Relaxed structures: I41md NbP(001) on R-3m SrCN2(01-12)

6 cells of NbP(001) on 3 of SrCN2(01-12), with [010] along [20-2-1]; the film is strained by +2.0% and −3.6% in the plane and +0.9% along its normal. The learned potential PET-MAD placed the film on the substrate, for up to three pairs of terminations. DFT then relaxed up to 6 Å on each side of the interface, with the rest of the substrate held and the rest of the film rigid, and the same atoms of each slab alone.

The interface (18 C, 36 N, 30 Nb, 30 P and 18 Sr atoms), relaxed in r2SCAN+rVV10:
132
Lattice="3.9522 5.533 0 -7.9044 5.533 0 0 0 44.8" pbc="T T F"
N 0.002 2.302 6.845
N -3.95 7.835 6.845
N 0.002 7.835 6.845
C 0.003 1.136 7.198
Sr -1.973 3.843 7.242
Sr 1.979 3.843 7.242
C -3.95 6.669 7.198
C 0.003 6.669 7.198
Sr -1.973 9.376 7.242
N -3.949 5.491 7.581
N 0.003 5.491 7.581
N -3.949 11.024 7.581
N -1.977 3.756 9.805
N 1.975 3.756 9.805
N -1.977 9.289 9.805
Sr -3.952 5.396 10.242
Sr 0.001 5.396 10.242
Sr -3.952 10.929 10.242
C -1.977 2.625 10.28
C -5.929 8.158 10.28
C -1.977 8.158 10.28
N -1.977 1.496 10.761
N -5.929 7.029 10.761
N -1.977 7.029 10.761
N -3.952 5.188 12.874
N 0 5.188 12.874
N -3.952 10.721 12.874
C -3.952 4.065 13.383
C 0 4.065 13.383
Sr -5.928 6.832 13.383
Sr -1.976 6.832 13.383
Sr 1.976 6.832 13.383
C -3.952 9.598 13.383
N -3.952 2.942 13.891
N 0 2.942 13.891
N -3.952 8.475 13.891
N -5.928 6.599 15.992
N -1.976 6.599 15.992
N 1.976 6.599 15.992
Sr 0 2.71 16.5
C -5.928 5.476 16.5
C -1.976 5.476 16.5
C 1.976 5.476 16.5
Sr -3.952 8.243 16.5
Sr 0 8.243 16.5
N -5.928 4.354 17.009
N -1.976 4.354 17.009
N 1.976 4.354 17.009
N 0.012 2.506 19.101
N -3.959 8.038 19.107
N -0.04 7.996 19.107
C -0.004 1.397 19.632
Sr -2 4.083 19.644
Sr -5.941 4.176 19.585
Sr 1.972 4.165 19.607
C -3.941 6.923 19.621
C -0.042 6.886 19.637
N -3.927 5.803 20.138
N -0.021 0.288 20.166
N -0.04 5.774 20.169
N -2.01 9.467 22.111
N -2.048 3.727 22.239
N 1.995 3.864 22.177
Sr -3.946 5.586 22.71
C -1.915 8.429 22.745
Sr -0.021 0.124 22.781
C 2.007 2.823 22.814
Sr -0.116 5.474 22.752
C -1.887 2.873 23.13
N -5.883 7.278 23.436
N -1.813 7.356 23.369
N -1.773 1.84 23.833
Nb -1.353 7.863 25.543
Nb -0.731 3.169 25.6
Nb -5.879 6.731 25.587
Nb 1.418 5.99 25.657
Nb -3.907 9.655 25.823
Nb -3.277 5.005 25.862
P 1.624 3.61 26.453
P -0.912 5.513 26.453
P -0.275 0.893 26.566
P -2.988 2.7 26.574
P -5.571 4.529 26.638
P -3.613 7.326 26.569
Nb 0.682 2.261 28.427
Nb -1.962 4.111 28.448
Nb 2.653 5.012 28.438
Nb 0.012 6.852 28.432
Nb -4.58 5.934 28.495
Nb -2.632 8.707 28.485
P -1.629 1.791 29.414
P -4.257 3.622 29.434
P 0.348 4.558 29.404
P -6.905 5.487 29.428
P -2.28 6.398 29.427
P -4.933 8.249 29.425
Nb -0.312 0.869 31.351
Nb -2.947 2.713 31.351
Nb 1.664 3.635 31.351
Nb -5.581 4.557 31.351
Nb -0.97 5.479 31.351
Nb -3.605 7.324 31.351
P -0.64 3.174 32.304
P -3.275 5.018 32.304
P 1.336 5.94 32.304
P -5.91 6.862 32.304
P -1.299 7.785 32.304
P -3.933 9.629 32.304
Nb -1.625 1.79 34.182
Nb -4.259 3.635 34.182
Nb 0.352 4.557 34.182
Nb -6.894 5.479 34.182
Nb -2.283 6.401 34.182
Nb -4.918 8.246 34.182
P 0.68 2.252 35.172
P -1.954 4.096 35.172
P 2.657 5.018 35.172
P -4.589 5.94 35.172
P 0.022 6.863 35.172
P -2.613 8.707 35.172
Nb -0.635 3.171 37.125
Nb -3.27 5.015 37.125
Nb 1.341 5.938 37.125
Nb -5.905 6.86 37.125
Nb -1.294 7.782 37.125
Nb -3.929 9.626 37.125
P -0.308 0.866 38.025
P -2.943 2.71 38.025
P 1.668 3.632 38.025
P -5.578 4.554 38.025
P -0.967 5.477 38.025
P -3.602 7.321 38.025

The strained slab of I41md NbP(001) alone (30 Nb and 30 P atoms), relaxed in r2SCAN+rVV10:
60
Lattice="3.9522 5.533 0 -7.9044 5.533 0 0 0 25.6" pbc="T T F"
Nb -0.675 3.148 6.621
Nb -3.306 4.99 6.624
Nb 1.302 5.915 6.621
Nb -5.945 6.837 6.625
Nb -1.33 7.756 6.624
Nb -3.969 9.604 6.625
P -5.614 4.53 7.448
P -3.637 7.297 7.448
P -0.346 0.843 7.451
P -2.978 2.686 7.453
P 1.63 3.609 7.451
P -1.002 5.452 7.452
Nb 0.643 2.226 9.352
Nb -1.991 4.07 9.352
Nb 2.619 4.992 9.352
Nb -4.626 5.914 9.35
Nb -0.015 6.836 9.352
Nb -2.65 8.68 9.35
P -1.662 1.764 10.321
P -4.297 3.609 10.321
P 0.314 4.531 10.321
P -6.931 5.453 10.32
P -2.321 6.375 10.321
P -4.955 8.219 10.32
Nb -0.345 0.842 12.245
Nb -2.979 2.687 12.245
Nb 1.632 3.609 12.245
Nb -5.614 4.531 12.245
Nb -1.003 5.453 12.245
Nb -3.638 7.298 12.245
P -0.673 3.148 13.198
P -3.308 4.992 13.198
P 1.303 5.914 13.198
P -5.942 6.836 13.198
P -1.331 7.759 13.198
P -3.966 9.603 13.198
Nb -1.657 1.764 15.075
Nb -4.292 3.608 15.075
Nb 0.319 4.531 15.075
Nb -6.927 5.453 15.075
Nb -2.316 6.375 15.075
Nb -4.951 8.219 15.075
P 0.648 2.226 16.065
P -1.987 4.07 16.065
P 2.624 4.992 16.065
P -4.622 5.914 16.065
P -0.011 6.836 16.065
P -2.646 8.681 16.065
Nb -0.668 3.145 18.019
Nb -3.303 4.989 18.019
Nb 1.308 5.911 18.019
Nb -5.938 6.833 18.019
Nb -1.327 7.756 18.019
Nb -3.962 9.6 18.019
P -0.341 0.84 18.918
P -2.976 2.684 18.918
P 1.635 3.606 18.918
P -5.611 4.528 18.918
P -1 5.451 18.918
P -3.635 7.295 18.918
